Relaxed structures: Fm-3m YSe(100) on F-43m InP(100)

2 cells of YSe(100) on 2 of InP(100), with [010] along [001]; the film is strained by +2.5% and +2.5% in the plane and −0.5% along its normal. The learned potential PET-MAD placed the film on the substrate, for up to three pairs of terminations. DFT then relaxed up to 6 Å on each side of the interface, with the rest of the substrate held and the rest of the film rigid, and the same atoms of each slab alone.

The interface (16 In, 16 P, 10 Se and 10 Y atoms), relaxed in r2SCAN+rVV10:
52
Lattice="4.162 4.162 0 -4.162 4.162 0 0 0 50.4" pbc="T T F"
In -0.001 0.005 7.496
P 0.001 2.387 7.703
P 0.001 5.946 7.701
In -2.08 6.242 9.256
In 2.078 6.242 9.257
P -2.088 4.161 10.744
P 2.088 4.16 10.745
In 0 0 12.208
In 0 4.162 12.208
P 0 2.081 13.679
P 0 6.243 13.679
In -2.081 2.081 15.151
In 2.081 2.081 15.151
P -2.081 4.162 16.622
P 2.081 4.162 16.622
In 0 0 18.094
In 0 4.162 18.094
P 0 2.081 19.565
P 0 6.243 19.565
In -2.081 2.081 21.037
In 2.081 2.081 21.037
P -2.081 4.162 22.508
P 2.081 4.162 22.508
In 0 0 23.98
In 0 4.162 23.98
P 0 2.096 25.452
P 0 6.229 25.452
In -2.081 2.083 26.937
In 2.081 2.082 26.937
P -2.419 4.164 28.445
P 2.421 4.164 28.444
In 0.001 4.165 28.994
Y -2.054 4.173 31.333
Y 2.057 4.173 31.331
Se 0.001 2.015 31.354
Se 0.001 6.331 31.356
Y 0.002 2.116 34.198
Se -2.09 4.175 34.22
Se 2.093 4.175 34.22
Y 0.002 6.234 34.199
Se 0.002 2.095 37.078
Y -2.079 4.176 37.078
Y 2.083 4.176 37.078
Se 0.002 6.257 37.078
Se -2.08 4.171 39.865
Se 2.082 4.171 39.865
Y 0.003 2.089 39.985
Y 0.003 6.251 39.985
Y -2.081 4.171 42.572
Y 2.081 4.171 42.572
Se 0.001 2.091 42.933
Se 0.001 6.253 42.933

The strained slab of Fm-3m YSe(100) alone (10 Se and 10 Y atoms), relaxed in r2SCAN+rVV10:
20
Lattice="4.162 4.162 0 -4.162 4.162 0 0 0 25.6" pbc="T T F"
Se 0.003 2.104 6.883
Se 0.003 6.266 6.883
Y -2.078 4.185 7.298
Y 2.084 4.185 7.298
Y 0.005 2.104 9.849
Y 0.005 6.266 9.849
Se -2.076 4.185 10.028
Se 2.086 4.185 10.028
Se 0.006 2.109 12.803
Y -2.075 4.19 12.803
Y 2.087 4.19 12.803
Se 0.006 6.271 12.803
Se -2.076 4.185 15.59
Se 2.086 4.185 15.59
Y 0.007 2.103 15.71
Y 0.007 6.265 15.71
Y -2.077 4.185 18.297
Y 2.085 4.185 18.297
Se 0.005 2.105 18.658
Se 0.005 6.267 18.658

The interface (16 In, 16 P, 10 Se and 10 Y atoms), relaxed in r2SCAN+rVV10:
52
Lattice="4.162 4.162 0 -4.162 4.162 0 0 0 51.2" pbc="T T F"
P 0.004 6.188 6.795
In -1.606 6.25 8.617
In 1.603 6.253 8.627
P -2.086 4.17 10.029
P 2.081 4.167 10.025
In -0.003 0.025 11.524
In -0.002 4.137 11.52
P 0 2.081 12.988
P 0 6.243 12.988
In -2.081 2.081 14.46
In 2.081 2.081 14.46
P -2.081 4.162 15.931
P 2.081 4.162 15.931
In 0 0 17.403
In 0 4.162 17.403
P 0 2.081 18.874
P 0 6.243 18.874
In -2.081 2.081 20.346
In 2.081 2.081 20.346
P -2.081 4.162 21.817
P 2.081 4.162 21.817
In 0 0 23.289
In 0 4.162 23.289
P 0 2.081 24.76
P 0 6.243 24.76
In 2.057 2.084 26.22
In -2.053 2.09 26.267
P 2.105 4.136 27.71
P -2.063 4.203 27.716
In 0.023 4.404 29.209
In 0.015 8.08 29.221
P -0.414 2.091 30.424
Y 1.329 6.284 31.794
Y 0.894 2.128 32.75
Se 3.025 4.067 32.898
Se -1.139 4.346 32.886
Se 0.857 2.145 35.689
Y -1.208 4.235 35.714
Y 2.949 4.219 35.717
Se 0.885 6.31 35.66
Y 0.88 2.145 38.578
Se -1.201 4.226 38.578
Se 2.961 4.226 38.578
Y 0.88 6.307 38.578
Se 0.879 2.141 41.364
Se 0.879 6.303 41.364
Y -1.201 4.22 41.484
Y 2.961 4.22 41.484
Y 0.878 2.141 44.071
Y 0.878 6.303 44.071
Se -1.202 4.223 44.432
Se 2.96 4.223 44.432
